Relaxed structures: Sr2AgCuO4

In Sr2AgCuO4, every O atom was replaced by S or Se. Each began in the structure of Sr2AgCuO4, and the atoms and the lattice relaxed within its symmetry.

Sr2AgCuSe4 (C2/m), unstable to distortion according to a learned potential, relaxed in r2SCAN (VASP):
{"group": "C2/m", "cell": {"a": 8.422, "b": 11.726, "c": 4.405, "beta": 91.02}, "sites": [["Ag", "2a", 0, 0, 0], ["Cu", "2b", 0, 0.5, 0], ["Se", "4g", 0, 0.2932, 0], ["Se", "4i", 0.2494, 0.5, 0.2998], ["Sr", "4f", 0.25, 0.25, 0.5]]}
